Relaxed structures from a DFT study of hexafluoroacetylacetone (enol) adsorbed on 4H-SiC(0001), with one OH on each top Si atom

They can include metastable forms and reference structures, such as a clean host or a free molecule. Learned potentials proposed many of the starting structures, and made any amorphous part.

A slab (C53F6H26O14Si48), relaxed in r2SCAN+rVV10 with the first 36 atoms held:
147
Lattice="10.6518 0 0 -5.3259 9.2248 0 0 0 32" pbc="T T F"
H 0 0 5
H 5.326 0 5
H 2.663 1.538 5
H 7.989 1.538 5
H 0 3.075 5
H 5.326 3.075 5
H -2.663 4.613 5
H 2.663 4.613 5
H 0 6.15 5
H 5.326 6.15 5
H -2.663 7.688 5
H 2.663 7.688 5
C 0 0 6.098
C 5.326 0 6.098
C 2.663 1.537 6.098
C 7.989 1.537 6.098
C 0 3.075 6.098
C 5.326 3.075 6.098
C -2.663 4.612 6.098
C 2.663 4.612 6.098
C 0 6.15 6.098
C 5.326 6.15 6.098
C -2.663 7.687 6.098
C 2.663 7.687 6.098
Si 3.551 0 6.729
Si 8.877 0 6.729
Si 0.888 1.537 6.729
Si 6.213 1.537 6.729
Si -1.775 3.075 6.729
Si 3.551 3.075 6.729
Si 0.888 4.612 6.729
Si 6.213 4.612 6.729
Si -1.775 6.15 6.729
Si 3.551 6.15 6.729
Si -4.438 7.687 6.729
Si 0.888 7.687 6.729
C 3.551 0.001 8.616
C 8.876 0.002 8.617
C 0.887 1.537 8.617
C 6.214 1.536 8.617
C -1.775 3.076 8.617
C 3.551 3.076 8.617
C 0.887 4.611 8.617
C 6.214 4.612 8.617
C -1.775 6.151 8.617
C 3.551 6.151 8.617
C -4.439 7.687 8.617
C 0.888 7.686 8.617
Si 0 -0.001 9.247
Si 2.663 1.54 9.245
Si 7.989 1.539 9.247
Si -0.001 3.073 9.247
Si 5.326 3.074 9.246
Si -2.663 4.614 9.246
Si 2.663 4.614 9.246
Si 0 6.148 9.246
Si 5.326 6.149 9.246
Si -2.663 7.689 9.245
Si 2.663 7.689 9.245
Si 0 9.223 9.245
C 2.663 1.543 11.128
C 7.988 1.542 11.132
C -0.001 3.07 11.131
C 5.326 3.071 11.129
C -2.663 4.617 11.129
C 2.662 4.617 11.129
C 0 6.145 11.13
C 5.326 6.146 11.128
C -2.663 7.692 11.128
C 2.663 7.692 11.128
C 0 9.22 11.127
C 5.325 9.222 11.131
Si 1.776 0.007 11.763
Si 7.1 0.005 11.763
Si 4.438 1.531 11.762
Si 9.763 1.532 11.768
Si 1.774 3.081 11.765
Si 7.1 3.083 11.765
Si -0.888 4.606 11.766
Si 4.438 4.607 11.763
Si -3.55 6.157 11.763
Si 1.775 6.157 11.764
Si -0.888 7.681 11.763
Si 4.438 7.682 11.763
C 1.782 0.017 13.653
C 7.105 0.014 13.653
C 4.444 1.522 13.652
C 9.767 1.522 13.665
C 1.779 3.091 13.656
C 7.105 3.094 13.659
C -0.882 4.596 13.659
C 4.442 4.598 13.655
C -3.545 6.167 13.654
C 1.78 6.168 13.655
C -0.883 7.672 13.654
C 4.443 7.672 13.653
Si 2.675 1.557 14.262
Si 7.995 1.554 14.262
Si 0.012 3.057 14.273
Si 5.333 3.059 14.26
Si -2.651 4.635 14.267
Si 2.673 4.632 14.265
Si 0.012 6.133 14.264
Si 5.338 6.133 14.262
Si -2.651 7.707 14.263
Si 2.676 7.707 14.265
Si -5.311 9.204 14.264
Si 0.011 9.206 14.264
O 2.793 1.632 15.91
O 8.041 1.627 15.916
O 0.136 2.994 15.92
O 5.408 2.971 15.915
O -2.545 4.713 15.917
O 2.778 4.703 15.91
O 0.114 6.065 15.913
O 5.465 6.068 15.905
O -2.539 7.778 15.912
O 2.793 7.781 15.912
O -5.188 9.127 15.907
O 0.105 9.134 15.915
H 2.005 2.006 16.335
H 7.205 1.978 16.268
H 4.601 2.573 16.287
H 1.979 5.054 16.333
H 7.332 5.121 16.34
H -0.692 5.712 16.321
H -3.344 8.12 16.331
H 1.998 8.126 16.344
H -0.694 8.754 16.314
H 4.674 8.773 16.343
H -0.652 2.671 16.382
H 4.667 5.761 16.36
F 9.561 0.535 18.381
F 3.832 3.068 18.445
H 8.284 3.902 18.507
F 4.249 5.199 18.498
O 8.788 3.035 18.619
O 6.86 4.683 18.567
F 2.226 9.015 18.726
C 7.872 2.125 18.824
C 6.104 3.728 18.767
C 6.533 2.374 18.89
H 5.83 1.57 19.042
C 4.607 4.018 18.993
C 8.437 0.736 19.065
F 4.36 4.027 20.316
F 8.717 0.587 20.371

A slab (C53F6H26O14Si48), relaxed in r2SCAN+rVV10 with the first 36 atoms held:
147
Lattice="10.6518 0 0 -5.3259 9.2248 0 0 0 32" pbc="T T F"
H 0 0 5
H 5.326 0 5
H 2.663 1.538 5
H 7.989 1.538 5
H 0 3.075 5
H 5.326 3.075 5
H -2.663 4.613 5
H 2.663 4.613 5
H 0 6.15 5
H 5.326 6.15 5
H -2.663 7.688 5
H 2.663 7.688 5
C 0 0 6.098
C 5.326 0 6.098
C 2.663 1.537 6.098
C 7.989 1.537 6.098
C 0 3.075 6.098
C 5.326 3.075 6.098
C -2.663 4.612 6.098
C 2.663 4.612 6.098
C 0 6.15 6.098
C 5.326 6.15 6.098
C -2.663 7.687 6.098
C 2.663 7.687 6.098
Si 3.551 0 6.729
Si 8.877 0 6.729
Si 0.888 1.537 6.729
Si 6.213 1.537 6.729
Si -1.775 3.075 6.729
Si 3.551 3.075 6.729
Si 0.888 4.612 6.729
Si 6.213 4.612 6.729
Si -1.775 6.15 6.729
Si 3.551 6.15 6.729
Si -4.438 7.687 6.729
Si 0.888 7.687 6.729
C 3.551 0.001 8.617
C 8.877 0.001 8.617
C 0.888 1.536 8.617
C 6.213 1.537 8.617
C -1.775 3.076 8.616
C 3.551 3.076 8.617
C 0.888 4.611 8.617
C 6.214 4.611 8.617
C -1.775 6.151 8.617
C 3.551 6.151 8.617
C -4.438 7.686 8.617
C 0.888 7.686 8.617
Si 2.663 1.539 9.246
Si 7.989 1.539 9.245
Si 0 3.073 9.245
Si 5.326 3.074 9.247
Si -2.663 4.614 9.245
Si 2.663 4.614 9.247
Si 0 6.149 9.246
Si 5.326 6.148 9.247
Si -2.663 7.689 9.246
Si 2.663 7.689 9.246
Si -5.326 9.223 9.246
Si 0 9.223 9.246
C 2.663 1.542 11.128
C 7.989 1.542 11.128
C 0 3.07 11.127
C 5.326 3.072 11.131
C -2.662 4.617 11.128
C 2.663 4.617 11.132
C 0 6.146 11.129
C 5.326 6.145 11.131
C -2.663 7.692 11.129
C 2.664 7.692 11.13
C 0.001 9.221 11.128
C 5.326 9.22 11.13
Si 1.776 0.007 11.764
Si 7.102 0.006 11.763
Si 4.439 1.531 11.763
Si 9.765 1.531 11.763
Si 1.775 3.08 11.763
Si 7.103 3.082 11.762
Si -0.887 4.606 11.762
Si 4.438 4.607 11.768
Si -3.551 6.156 11.765
Si 1.775 6.158 11.765
Si -0.888 7.682 11.763
Si 4.439 7.681 11.766
C 1.781 0.017 13.656
C 7.108 0.017 13.653
C 4.444 1.522 13.653
C 9.77 1.522 13.654
C 1.78 3.089 13.654
C 7.109 3.092 13.652
C -0.881 4.596 13.652
C 4.442 4.596 13.665
C -3.546 6.165 13.656
C 1.78 6.169 13.659
C -0.883 7.673 13.655
C 4.444 7.67 13.658
Si 2.677 1.557 14.265
Si 8.002 1.557 14.263
Si 0.012 3.056 14.264
Si 5.342 3.053 14.264
Si -2.65 4.631 14.262
Si 2.67 4.628 14.263
Si 0.009 6.134 14.261
Si 5.339 6.131 14.273
Si -2.652 7.707 14.265
Si 2.676 7.71 14.267
Si -5.312 9.207 14.264
Si 0.013 9.207 14.263
O 2.795 1.631 15.912
O 8.114 1.628 15.911
O 0.106 2.985 15.915
O 5.467 2.975 15.906
O -2.532 4.706 15.91
O 2.718 4.701 15.916
O 0.083 6.045 15.916
O 5.465 6.07 15.919
O -2.547 7.777 15.91
O 2.783 7.788 15.917
O -5.212 9.141 15.913
O 0.14 9.143 15.906
H 1.999 1.978 16.344
H 7.308 1.969 16.331
H -0.694 2.606 16.314
H 4.677 2.621 16.342
H 1.882 5.049 16.27
H 7.332 5.079 16.336
H -0.724 5.648 16.287
H -3.346 8.127 16.334
H 2.009 8.196 16.341
H 4.634 8.789 16.321
H 4.677 5.753 16.384
H -0.657 8.832 16.36
F 4.289 3.638 18.382
F -1.463 6.122 18.454
H 2.983 6.993 18.499
F -1.063 8.256 18.502
O 3.494 6.13 18.612
O 1.552 7.763 18.564
F 2.287 2.876 18.733
C 2.586 5.214 18.822
C 0.805 6.802 18.767
C 1.246 5.451 18.891
H 0.55 4.642 19.049
C -0.694 7.079 18.998
C 3.164 3.83 19.067
F -0.935 7.088 20.321
F 3.448 3.689 20.373

A slab (C53F6H26O14Si48), relaxed in r2SCAN+rVV10 with the first 36 atoms held:
147
Lattice="10.6518 0 0 -5.3259 9.2248 0 0 0 32" pbc="T T F"
H 0 0 5
H 5.326 0 5
H 2.663 1.538 5
H 7.989 1.538 5
H 0 3.075 5
H 5.326 3.075 5
H -2.663 4.613 5
H 2.663 4.613 5
H 0 6.15 5
H 5.326 6.15 5
H -2.663 7.688 5
H 2.663 7.688 5
C 0 0 6.098
C 5.326 0 6.098
C 2.663 1.537 6.098
C 7.989 1.537 6.098
C 0 3.075 6.098
C 5.326 3.075 6.098
C -2.663 4.612 6.098
C 2.663 4.612 6.098
C 0 6.15 6.098
C 5.326 6.15 6.098
C -2.663 7.687 6.098
C 2.663 7.687 6.098
Si 3.551 0 6.729
Si 8.877 0 6.729
Si 0.888 1.537 6.729
Si 6.213 1.537 6.729
Si -1.775 3.075 6.729
Si 3.551 3.075 6.729
Si 0.888 4.612 6.729
Si 6.213 4.612 6.729
Si -1.775 6.15 6.729
Si 3.551 6.15 6.729
Si -4.438 7.687 6.729
Si 0.888 7.687 6.729
C 3.551 0.001 8.617
C 8.877 0.001 8.617
C 0.888 1.536 8.617
C 6.214 1.536 8.617
C -1.775 3.076 8.617
C 3.551 3.076 8.617
C 0.888 4.611 8.617
C 6.214 4.611 8.617
C -1.775 6.151 8.617
C 3.551 6.151 8.617
C -4.438 7.686 8.617
C 0.888 7.685 8.617
Si 2.663 1.539 9.245
Si 7.989 1.538 9.247
Si 0 3.073 9.246
Si 5.327 3.073 9.246
Si -2.662 4.614 9.246
Si 2.663 4.614 9.246
Si 0.001 6.147 9.246
Si 5.326 6.148 9.246
Si -2.662 7.688 9.246
Si 2.663 7.689 9.246
Si -5.325 9.223 9.246
Si 0.001 9.223 9.246
C 2.664 1.542 11.127
C 7.99 1.541 11.131
C 0 3.07 11.13
C 5.327 3.07 11.129
C -2.662 4.617 11.13
C 2.664 4.617 11.129
C 0.001 6.144 11.13
C 5.327 6.145 11.129
C -2.662 7.691 11.129
C 2.663 7.691 11.13
C 0.001 9.219 11.129
C 5.327 9.219 11.129
Si 1.777 0.006 11.762
Si 7.101 0.005 11.767
Si 4.439 1.531 11.762
Si 9.766 1.53 11.764
Si 1.776 3.081 11.763
Si 7.102 3.081 11.764
Si -0.887 4.605 11.766
Si 4.439 4.606 11.764
Si -3.55 6.155 11.764
Si 1.776 6.156 11.766
Si -0.887 7.68 11.764
Si 4.438 7.68 11.764
C 1.784 0.017 13.652
C 7.106 0.015 13.661
C 4.444 1.521 13.651
C 9.772 1.518 13.657
C 1.781 3.091 13.653
C 7.108 3.091 13.656
C -0.883 4.594 13.659
C 4.444 4.595 13.656
C -3.545 6.166 13.657
C 1.781 6.167 13.657
C -0.882 7.669 13.654
C 4.443 7.669 13.654
Si 2.676 1.557 14.263
Si 8.003 1.554 14.261
Si 0.014 3.053 14.266
Si 5.338 3.054 14.259
Si -2.652 4.632 14.268
Si 2.674 4.631 14.265
Si 0.012 6.13 14.266
Si 5.337 6.13 14.266
Si -2.651 7.707 14.263
Si 2.675 7.706 14.272
Si -5.31 9.201 14.261
Si 0.008 9.206 14.267
O 2.788 1.632 15.91
O 8.088 1.645 15.914
O 0.126 2.978 15.913
O 5.438 2.968 15.91
O -2.564 4.704 15.92
O 2.777 4.702 15.911
O 0.115 6.057 15.914
O 5.446 6.056 15.914
O -2.548 7.78 15.913
O 2.809 7.772 15.915
O -5.196 9.12 15.907
O 0.078 9.132 15.916
H 2.001 2.01 16.333
H 7.311 2.098 16.28
H -0.65 2.58 16.336
H 4.64 2.584 16.312
H 1.982 5.066 16.331
H 7.306 5.118 16.32
H -0.681 5.689 16.328
H 4.649 5.701 16.339
H -3.342 8.161 16.321
H -0.717 8.721 16.294
H 4.693 8.691 16.326
H 2.033 8.098 16.395
F 4.414 4.28 18.344
H 5.55 0.86 18.509
F -0.63 1.519 18.459
F 4.195 8.632 18.508
O 6.937 0.023 18.573
O 5.078 1.747 18.62
F 6.448 4.938 18.716
C 7.728 0.946 18.785
C 6.027 2.62 18.828
C 7.353 2.317 18.911
C 9.212 0.6 19.008
C 5.516 4.035 19.049
H 8.088 3.091 19.067
F 9.463 0.578 20.329
F 5.223 4.207 20.349

A slab (C53F6H26O14Si48), relaxed in r2SCAN+rVV10 with the first 36 atoms held:
147
Lattice="10.6518 0 0 -5.3259 9.2248 0 0 0 32" pbc="T T F"
H 0 0 5
H 5.326 0 5
H 2.663 1.538 5
H 7.989 1.538 5
H 0 3.075 5
H 5.326 3.075 5
H -2.663 4.613 5
H 2.663 4.613 5
H 0 6.15 5
H 5.326 6.15 5
H -2.663 7.688 5
H 2.663 7.688 5
C 0 0 6.098
C 5.326 0 6.098
C 2.663 1.537 6.098
C 7.989 1.537 6.098
C 0 3.075 6.098
C 5.326 3.075 6.098
C -2.663 4.612 6.098
C 2.663 4.612 6.098
C 0 6.15 6.098
C 5.326 6.15 6.098
C -2.663 7.687 6.098
C 2.663 7.687 6.098
Si 3.551 0 6.729
Si 8.877 0 6.729
Si 0.888 1.537 6.729
Si 6.213 1.537 6.729
Si -1.775 3.075 6.729
Si 3.551 3.075 6.729
Si 0.888 4.612 6.729
Si 6.213 4.612 6.729
Si -1.775 6.15 6.729
Si 3.551 6.15 6.729
Si -4.438 7.687 6.729
Si 0.888 7.687 6.729
C 3.551 0.002 8.617
C 8.877 0.001 8.616
C 0.888 1.537 8.617
C 6.214 1.536 8.617
C -1.775 3.076 8.617
C 3.551 3.076 8.616
C 0.888 4.611 8.617
C 6.214 4.611 8.617
C -1.775 6.151 8.617
C 3.55 6.151 8.616
C -4.438 7.686 8.617
C 0.887 7.686 8.617
Si 2.663 1.54 9.247
Si 7.989 1.538 9.246
Si 0 3.074 9.247
Si 5.326 3.073 9.246
Si -2.662 4.614 9.246
Si 2.663 4.613 9.246
Si 0 6.148 9.247
Si 5.326 6.148 9.244
Si -2.662 7.689 9.246
Si 2.663 7.689 9.245
Si -5.325 9.223 9.246
Si 0 9.223 9.247
C 2.663 1.543 11.13
C 7.989 1.54 11.129
C 0 3.072 11.132
C 5.326 3.07 11.128
C -2.662 4.616 11.13
C 2.663 4.615 11.128
C 0 6.146 11.132
C 5.325 6.146 11.126
C -2.662 7.692 11.129
C 2.663 7.692 11.128
C -0.001 9.22 11.131
C 5.327 9.221 11.128
Si 1.776 0.007 11.763
Si 7.101 0.005 11.764
Si 4.438 1.531 11.765
Si 9.765 1.532 11.764
Si 1.775 3.082 11.767
Si 7.101 3.079 11.763
Si -0.887 4.607 11.77
Si 4.438 4.606 11.761
Si -3.552 6.156 11.76
Si 1.777 6.155 11.762
Si -0.887 7.681 11.768
Si 4.438 7.681 11.762
C -3.548 6.166 13.647
C 1.784 6.165 13.65
C 1.782 0.017 13.654
C 7.105 0.014 13.656
C 4.443 1.522 13.657
C 9.771 1.522 13.654
C 1.779 3.092 13.662
C 7.107 3.088 13.653
C -0.882 4.599 13.667
C 4.444 4.596 13.65
C -0.883 7.671 13.663
C 4.444 7.672 13.653
Si 2.675 1.556 14.266
Si 8.002 1.554 14.262
Si 0.009 3.056 14.274
Si 5.338 3.058 14.263
Si -2.656 4.631 14.26
Si 2.677 4.633 14.264
Si 0.018 6.134 14.271
Si 5.337 6.131 14.258
Si -2.655 7.703 14.261
Si 2.676 7.705 14.264
Si -5.314 9.206 14.261
Si 0.012 9.208 14.27
O 2.782 1.622 15.916
O 8.134 1.618 15.907
O 0.09 2.97 15.925
O 5.429 2.999 15.912
O -2.614 4.719 15.907
O 2.785 4.712 15.913
O 5.433 6.05 15.911
O 0.205 6.091 15.907
O -2.586 7.771 15.913
O 2.793 7.777 15.912
O -5.203 9.13 15.91
O 0.13 9.157 15.918
H 1.983 1.976 16.337
H -0.698 2.551 16.308
H 4.632 2.627 16.321
H 1.997 5.109 16.317
H 7.217 5.11 16.253
H 4.633 5.665 16.305
H 1.983 8.1 16.336
H -3.378 8.188 16.292
H 4.65 8.772 16.328
H 7.331 1.908 16.363
H -0.672 8.853 16.368
H -0.565 5.896 16.46
F 6.368 1.897 18.445
H -1.505 4.187 18.403
O -1.216 5.782 18.441
F -3.662 8.182 18.547
O 8.5 3.433 18.58
F -1.502 8.42 18.566
C -2.345 6.195 18.732
C 7.359 4.008 18.835
F 5.044 3.549 18.927
C 7.166 5.359 18.9
C -2.511 7.697 19.041
H 6.193 5.77 19.119
C 6.249 3.02 19.159
F -2.547 7.858 20.377
F 6.312 2.687 20.458
